Relaxed structures from a DFT study of Mg on Si's site next to interstitial F in SiO2 (P3221)

They can include metastable forms, forms that only their symmetry keeps from distorting, and reference structures, such as a clean host or a free molecule. Many lattices were held, and may come from another functional. Learned potentials proposed many of the starting structures, and made any amorphous part.

A supercell with the defect (1 F, 1 Mg, 96 O and 47 Si atoms, charge -2, net moment 1 μB), relaxed in HSE06:
145
Lattice="-12.2981 4.2602 0 -2.4596 -12.7805 0 7.3788 4.2602 10.8321" pbc="T T T"
Si -13.464 -6.298 0
Si -8.548 -6.276 0.008
Si -6.003 -1.995 0.025
F -11.362 1.639 0.132
Si -8.459 2.286 0.054
O -4.627 -10.247 0.596
O -2.159 -6.083 0.639
O -12.007 -6.042 0.646
O -9.574 -1.757 0.579
O -6.95 2.555 0.574
O -7.099 -6.064 0.671
O -4.574 -1.792 0.699
O -4.628 -6.769 1.145
O -7.095 -2.465 1.125
O -2.168 -10.942 1.191
O -9.559 -6.791 1.153
O -11.992 -2.523 1.188
O 0.49 -0.885 1.21
O -4.564 1.745 1.161
O -2.075 -2.553 1.427
O -9.314 1.934 1.366
Si -8.559 -2.228 1.739
Si -3.654 -10.768 1.771
Si -11.009 -6.532 1.813
Si -6.072 -6.547 1.819
Si -1.151 -6.514 1.815
Si -6.024 2.011 1.779
Si -10.901 2.097 1.779
Si -3.536 -2.286 1.871
O -9.064 -3.608 2.402
O -6.605 0.648 2.408
O -11.52 0.71 2.389
O -1.712 0.652 2.444
O -11.528 -7.895 2.481
O -6.553 -7.931 2.486
O -1.662 -7.884 2.498
O -4.223 -3.626 2.503
O -3.591 -9.631 2.931
O -1.086 -5.359 2.929
O -8.495 -1.102 2.894
O -10.905 -5.39 2.95
O -6.03 -5.436 2.984
O -3.633 -1.12 3.031
O -5.969 3.109 2.964
O 1.568 -1.325 3.239
Si -0.148 -4.187 3.524
Si -7.509 -8.538 3.639
Si -2.629 -8.537 3.61
Si -5.119 -4.277 3.641
Si -9.96 -4.247 3.581
Si -7.546 0.017 3.558
Si -2.629 -0.006 3.593
Si -9.902 4.216 3.698
O -8.477 1.136 4.237
O -8.447 -7.389 4.258
O -3.551 -7.395 4.274
O -6.087 -3.181 4.316
O -10.888 -3.122 4.255
O -1.082 -3.118 4.274
O 1.438 1.087 4.339
O -3.514 1.169 4.255
O -8.984 -4.875 4.698
O 0.79 -4.856 4.667
O -6.608 -0.642 4.697
O -1.715 -9.201 4.761
O -4.188 -4.908 4.802
O -1.668 -0.604 4.755
O -4.154 3.622 4.828
O -8.859 3.715 4.832
Si -3.646 -6.28 5.437
Si -8.527 -6.25 5.407
Si 1.297 -6.207 5.358
Si -6.123 -2 5.41
Si -1.167 -1.989 5.404
Si -3.6 2.24 5.446
Si -8.49 2.254 5.399
Si 1.31 2.239 5.455
O -9.56 -1.627 6.003
O -7.008 2.361 5.999
O -7.082 -6.043 6.082
O -2.195 -6.009 6.076
O -4.671 -1.762 6.07
O 0.261 -1.744 6.107
O -2.156 2.516 6.106
O 2.728 2.564 6.128
O 0.275 -6.703 6.507
O -2.202 -2.498 6.538
O 2.759 -2.455 6.544
O -7.123 6.083 6.524
O -4.633 -6.808 6.59
O -7.138 -2.437 6.579
O -4.576 1.644 6.581
O 0.289 1.739 6.603
Si -6.098 -6.598 7.246
Si -1.152 -6.485 7.211
Si -3.646 -2.276 7.205
Si -8.617 -2.218 7.178
Si 1.316 -2.228 7.22
Si -6.046 1.884 7.198
Si -1.15 2.013 7.262
Si 3.773 2.063 7.272
O 3.069 -7.857 7.688
O -4.164 -3.656 7.848
O -6.609 0.505 7.817
O -4.12 4.768 7.815
O -1.673 -7.847 7.893
O 0.833 -3.611 7.893
O -1.685 0.64 7.91
O 3.254 0.653 7.862
O -6.023 2.997 8.326
O -5.987 -5.458 8.388
O -1.061 -5.35 8.352
O 3.761 -5.416 8.395
O -3.53 -1.173 8.377
O 1.399 -1.109 8.375
O -1.035 3.134 8.414
O 3.82 3.163 8.433
Si 2.3 -8.42 9.026
Si -5.064 -4.309 9.025
Si -0.133 -4.228 9.031
Si -7.544 -0.049 9.009
Si -2.621 -0.025 9.043
Si 2.351 0.019 9.028
Si -5.188 4.246 8.962
Si -0.102 4.273 9.07
O -6.155 5.374 9.406
O 1.268 -7.237 9.526
O -1.097 -3.088 9.638
O -5.987 -3.172 9.693
O 3.849 -3.147 9.659
O -3.596 1.056 9.702
O 1.41 1.135 9.7
O -1.049 5.36 9.783
O -6.588 -0.671 10.145
O -4.254 3.531 10.098
O -4.075 -4.903 10.151
O 0.746 -4.814 10.246
O 3.26 -0.652 10.173
O -1.676 -0.628 10.207
O 0.882 3.644 10.179
O 5.736 4.013 10.182
Si 1.296 -6.241 10.785
Si 3.772 -2.025 10.818
Si -3.673 2.24 10.801
Mg 6.356 2.354 10.83
